Relaxed structures: In0.9375Al0.0625As0.6875Sb0.3125/In0.125Al0.875Sb on In0.125Al0.875Sb(001)

Each layer is strained to the substrate's lattice, and an alloy is one quasirandom cell.

Bulk In0.9375Al0.0625As0.6875Sb0.3125, strained in its (001) plane (1 Al, 11 As, 15 In and 5 Sb atoms), relaxed in r2SCAN+rVV10:
32
Lattice="8.7823 0 0 0 8.7823 0 0 0 12.3696" pbc="T T T"
In 0.005 4.401 0.566
In 4.392 4.285 0.686
In 0.079 8.775 0.666
In 4.295 0.094 0.788
Sb 2.159 4.39 2.317
Sb 6.628 4.396 2.318
As 2.159 8.769 2.346
Sb 6.607 8.774 2.35
In 2.109 2.114 3.91
In 6.681 2.207 4.006
In 2.208 6.649 3.977
In 6.564 6.569 4.068
As 0.029 2.184 5.512
As 0.017 6.601 5.497
Sb 4.371 2.275 5.569
As 4.367 6.498 5.584
In 0.002 0.008 6.99
In 0.018 4.389 6.974
Al 4.378 4.488 7.066
In 4.391 8.694 7.077
As 2.273 4.398 8.417
As 6.515 4.399 8.416
As 2.168 0.007 8.501
As 6.616 0.006 8.498
In 2.118 6.572 9.919
In 6.669 6.585 9.94
In 2.21 2.22 9.969
In 6.573 2.206 9.986
As 0.013 2.187 11.477
As 4.377 2.166 11.506
As 0.016 6.601 11.485
Sb 4.38 6.608 11.531

A superlattice of the two layers (21 Al, 15 As, 27 In and 33 Sb atoms), relaxed in r2SCAN:
96
Lattice="8.7823 0 0 0 8.7823 0 0 0 37.1662" pbc="T T T"
In 0.02 4.449 0.632
In 4.375 4.411 0.729
In 0.108 8.716 0.802
In 4.27 8.746 0.805
Sb 6.622 4.422 2.343
Sb 2.163 4.43 2.38
As 2.191 8.713 2.435
Sb 6.579 8.734 2.382
In 2.135 2.114 3.92
In 6.661 2.203 3.997
In 2.208 6.633 4.084
In 6.564 6.56 4.127
As 0.024 2.182 5.491
Sb 4.377 2.284 5.59
As 4.378 6.493 5.645
As 0.005 6.6 5.557
In 8.781 0.026 7.006
In 0.012 4.37 6.986
Al 4.382 4.482 7.101
In 4.395 8.707 7.096
As 2.269 4.392 8.425
As 6.516 4.39 8.43
As 2.167 0.012 8.506
As 6.618 0.011 8.508
In 2.124 6.573 9.915
In 6.664 6.585 9.934
In 2.208 2.219 9.968
In 6.572 2.204 9.986
As 0.009 2.197 11.46
As 4.378 2.156 11.49
As 0.015 6.597 11.465
Sb 4.382 6.618 11.53
In 8.781 4.404 12.922
In 4.398 4.276 13.018
In 0.07 8.781 12.988
In 4.3 0.107 13.16
Sb 2.172 4.38 14.64
As 2.131 0.015 14.667
Sb 6.631 0.012 14.697
Sb 6.614 4.393 14.664
In 2.198 6.661 16.245
In 2.095 2.123 16.252
In 6.702 2.219 16.366
In 6.569 6.578 16.386
As 0.041 6.509 17.791
Sb 4.367 2.185 17.903
As 0.042 2.282 17.897
As 4.336 6.611 17.856
Al 0.049 4.431 19.166
Al 4.345 4.527 19.242
In 0.025 8.752 19.239
Al 4.363 8.661 19.265
Sb 6.606 4.51 20.659
Sb 2.178 4.423 20.797
Sb 6.507 8.672 20.794
Sb 2.274 8.76 20.89
Al 2.21 2.22 22.326
In 6.572 2.236 22.292
Al 2.188 6.568 22.383
Al 6.596 6.554 22.358
Sb 0.074 2.198 23.909
Sb 4.316 2.205 23.934
Sb 4.398 6.571 23.882
Sb 8.777 6.583 23.899
Al 0.01 4.391 25.422
Al 4.383 4.399 25.414
Al 0.008 8.781 25.421
Al 4.384 8.769 25.413
Sb 6.585 0.004 26.937
Sb 2.208 4.393 26.932
Sb 6.576 4.383 26.916
Sb 2.198 8.776 26.954
Al 6.57 6.571 28.444
Al 2.211 2.209 28.46
Al 6.571 2.207 28.455
Al 2.21 6.57 28.45
Sb 8.78 2.28 29.941
Sb 0.004 6.495 29.917
Sb 4.394 2.201 30.007
Sb 4.384 6.576 29.989
Al 0.004 4.4 31.543
Al 4.388 4.396 31.539
In 0.02 8.768 31.525
Al 4.375 8.773 31.507
Sb 2.291 0.004 33.143
Sb 2.198 4.382 33.079
Sb 6.585 4.459 33.057
Sb 6.495 8.701 33.073
Al 2.209 2.205 34.643
Al 2.224 6.572 34.615
In 6.575 2.177 34.694
Al 6.558 6.592 34.654
Sb 0.017 6.632 36.09
Sb 0.109 2.149 36.25
Sb 4.372 6.591 36.174
Sb 4.281 2.179 36.274
